Relaxed surfaces of GeTc2O6 (P-31m)

Miller indices refer to the conventional cell with roughly a = 4.9 Å, c = 4.3 Å. A slab's termination, or an adsorbate's site, needn't be the most stable one. Unless it was free, the lattice is the bulk crystal's, which may come from another functional.

A (10-12) slab (12 Ge, 72 O and 24 Tc atoms), relaxed in r2SCAN:
108
Lattice="4.759 0 0 0 18.819 0 0 0 26.4376" pbc="T T F"
O 1.658 4.938 6.581
O 1.658 14.347 6.582
O 3.216 2.689 7.16
O 3.216 12.098 7.16
O 0.794 1.508 7.819
Tc 2.58 4.24 7.788
O 0.794 10.918 7.82
Tc 2.579 13.649 7.789
Ge 2.46 7.997 8.287
Ge 2.46 17.406 8.287
O 3.926 5.117 8.542
O 3.926 14.526 8.543
O 3.218 0.297 8.551
O 3.218 9.706 8.552
Tc 2.299 2.007 8.851
Tc 2.299 11.417 8.851
O 1.474 3.864 9.249
O 0.868 8.52 9.213
O 1.474 13.273 9.249
O 0.867 17.93 9.213
Tc 0.12 0.933 9.522
Tc 0.12 10.342 9.523
O 4.013 2.738 9.816
O 4.013 12.147 9.816
O 3.159 7.385 9.962
O 3.159 16.795 9.962
Ge 4.681 4.395 10.256
Ge 4.681 13.804 10.256
O 0.742 6.051 10.461
O 0.742 15.461 10.461
O 1.685 1.403 10.632
O 1.685 10.812 10.633
Tc 0.076 7.889 10.926
Tc 0.076 17.298 10.926
O 3.157 4.901 11.173
O 3.158 14.311 11.173
O 3.98 0.258 11.254
O 3.98 9.668 11.254
Tc 2.282 6.656 11.593
Tc 2.282 16.066 11.593
O 0.738 3.741 11.798
O 0.738 13.15 11.799
O 1.649 8.505 11.955
O 1.649 17.914 11.955
Ge 2.489 0.771 12.223
Ge 2.489 10.18 12.224
O 3.182 2.49 12.57
O 3.949 7.171 12.586
O 3.181 11.899 12.57
O 3.949 16.581 12.586
Tc 2.311 4.28 12.883
Tc 2.311 13.689 12.884
O 0.935 1.307 13.16
O 0.935 10.716 13.16
O 1.445 6.027 13.277
O 1.445 15.437 13.278
Tc 0.069 3.054 13.554
Tc 0.069 12.463 13.555
O 3.19 0.162 13.851
O 3.957 4.844 13.867
O 3.19 9.572 13.852
O 3.957 14.253 13.868
Ge 4.649 6.563 14.214
Ge 4.649 15.972 14.214
O 0.731 8.238 14.482
O 0.731 17.648 14.482
O 1.641 3.593 14.639
O 1.641 13.002 14.639
Tc 0.097 0.677 14.845
Tc 0.097 10.087 14.845
O 3.158 7.075 15.183
O 3.158 16.485 15.184
O 3.981 2.432 15.264
O 3.981 11.842 15.265
Tc 2.304 8.855 15.512
Tc 2.304 18.265 15.511
O 0.694 5.931 15.805
O 0.694 15.341 15.805
O 1.638 1.283 15.977
O 1.638 10.692 15.977
Ge 2.457 2.939 16.181
Ge 2.457 12.348 16.182
O 3.98 9.358 16.476
O 3.98 18.768 16.476
O 3.125 4.596 16.621
O 3.125 14.005 16.622
Tc 2.259 6.401 16.915
Tc 2.259 15.81 16.915
O 0.906 3.47 17.188
O 1.512 8.223 17.225
O 0.906 12.879 17.189
O 1.512 17.633 17.224
Tc 0.08 5.326 17.586
Tc 0.08 14.736 17.587
O 3.213 2.217 17.895
O 3.92 7.037 17.886
O 3.213 11.626 17.896
O 3.92 16.446 17.886
Ge 4.678 8.746 18.151
Ge 4.679 18.156 18.15
Tc 4.559 3.094 18.649
O 1.585 5.825 18.618
Tc 4.559 12.504 18.649
O 1.585 15.235 18.618
O 3.922 4.645 19.277
O 3.922 14.054 19.278
O 0.722 2.396 19.855
O 0.721 11.805 19.856

A (10-12) slab (12 Ge, 72 O and 24 Tc atoms), relaxed in r2SCAN with the first 56 atoms held:
108
Lattice="4.759 0 0 0 18.819 0 0 0 29.1371" pbc="T T F"
Ge 0 2.189 11.587
Ge 0 11.598 11.587
O 0.764 3.875 11.907
O 0.764 13.285 11.907
O 1.616 8.619 11.978
O 1.616 18.029 11.978
Tc 0 5.69 12.25
Tc 0 15.1 12.25
O 3.231 2.716 12.545
O 3.231 12.126 12.545
O 3.907 7.46 12.616
O 3.907 16.87 12.616
Tc 2.379 4.487 12.912
Tc 2.379 13.896 12.912
O 0.764 1.558 13.183
O 0.764 10.967 13.183
O 1.616 6.301 13.254
O 1.616 15.711 13.254
Ge 2.379 7.988 13.575
Ge 2.379 17.397 13.575
O 3.143 0.265 13.895
O 3.143 9.674 13.895
O 3.995 5.009 13.966
O 3.995 14.418 13.966
Tc 2.379 2.08 14.237
Tc 2.379 11.489 14.237
O 0.852 8.516 14.533
O 0.852 17.925 14.533
O 1.527 3.85 14.604
O 1.527 13.259 14.604
Tc 0 0.876 14.9
Tc 0 10.286 14.9
O 3.995 2.691 15.242
O 3.143 7.357 15.171
O 3.995 12.101 15.242
O 3.143 16.766 15.171
Ge 0 4.378 15.562
Ge 0 13.787 15.562
O 0.764 6.064 15.883
O 0.764 15.474 15.883
O 1.616 1.398 15.954
O 1.616 10.808 15.954
Tc 0 7.879 16.225
Tc 0 17.288 16.225
O 3.231 4.905 16.521
O 3.231 14.315 16.521
O 3.907 0.24 16.592
O 3.907 9.649 16.592
Tc 2.379 6.675 16.888
Tc 2.379 16.085 16.888
O 0.764 3.746 17.159
O 1.616 8.49 17.23
O 0.764 13.156 17.159
O 1.616 17.9 17.23
Ge 2.379 0.767 17.55
Ge 2.379 10.177 17.55
O 3.056 3.182 7.172
Ge 4.683 0.297 7.596
O 0.663 2.033 7.903
Tc 4.402 3.732 8.361
O 3.715 5.482 8.544
O 3.105 0.722 8.597
Tc 2.355 2.557 8.849
O 1.458 4.371 9.098
O 0.652 8.837 9.151
O 0.724 18.236 9.151
Ge 2.381 15.247 9.578
Ge 2.401 5.89 9.705
O 3.031 7.661 9.841
O 3.144 16.967 9.874
O 3.897 3.009 10.058
Tc 2.041 9.398 10.299
Tc 2.291 18.735 10.263
O 1.465 1.718 10.54
O 0.8 6.416 10.523
O 1.342 11.176 10.466
O 0.814 15.755 10.537
Tc 4.752 8.201 10.835
Tc 0.012 17.564 10.897
O 3.84 10.046 11.054
O 3.96 0.539 11.23
O 3.123 5.212 11.212
O 3.163 14.531 11.18
O 3.964 16.629 17.844
O 3.998 7.164 17.934
O 3.149 11.806 17.989
O 3.289 2.325 18.093
Tc 2.247 13.815 18.219
Tc 2.374 4.152 18.298
O 1.564 5.943 18.603
O 1.568 15.438 18.619
O 1.024 1.206 18.664
O 0.913 10.601 18.665
Tc 0.34 2.951 18.836
Tc 0.21 12.404 18.958
O 3.882 13.9 19.104
O 3.231 9.359 19.153
O 4.088 4.695 19.301
Ge 4.705 6.421 19.412
O 1.72 3.532 19.985
O 0.866 7.968 19.973
O 1.524 13.12 19.961
Tc 0.004 9.681 20.543
O 4.317 11.424 20.523
O 3.347 6.828 20.599
Tc 2.68 8.568 20.722
O 1.64 9.756 21.648
O 4.049 8.979 22.053

A (0001) slab (4 Ge, 24 O and 8 Tc atoms), relaxed in r2SCAN with the first 18 atoms held:
36
Lattice="4.759 0 0 -2.3795 4.1214 0 0 0 31.4989" pbc="T T F"
Ge 0 0 11.758
O 3.231 0 12.852
O 0.764 1.323 12.852
O -1.616 2.799 12.852
Tc 2.379 1.374 14.027
Tc 0 2.748 14.027
O 1.527 0 15.202
O -0.764 1.323 15.202
O 1.616 2.799 15.202
Ge 0 0 16.296
O 3.231 0 17.39
O 0.764 1.323 17.39
O -1.616 2.799 17.39
Tc 2.379 1.374 18.566
Tc 0 2.748 18.566
O 1.527 0 19.741
O -0.764 1.323 19.741
O 1.616 2.799 19.741
Ge -0.001 0.001 7.2
O 3.195 0 8.286
O 0.781 1.354 8.285
O -1.598 2.768 8.284
Tc 2.38 1.375 9.487
Tc -0.001 2.747 9.487
O 1.52 0 10.657
O -0.76 1.317 10.658
O 1.619 2.805 10.657
Ge 0.007 0.013 20.839
O 3.119 2.719 21.894
O 0.795 4.061 21.893
O 0.706 1.223 22.037
Tc 2.491 1.216 23.156
Tc -0.19 2.764 23.152
O 1.483 2.565 23.96
O 3.861 1.287 24.327
O -0.813 3.984 24.327
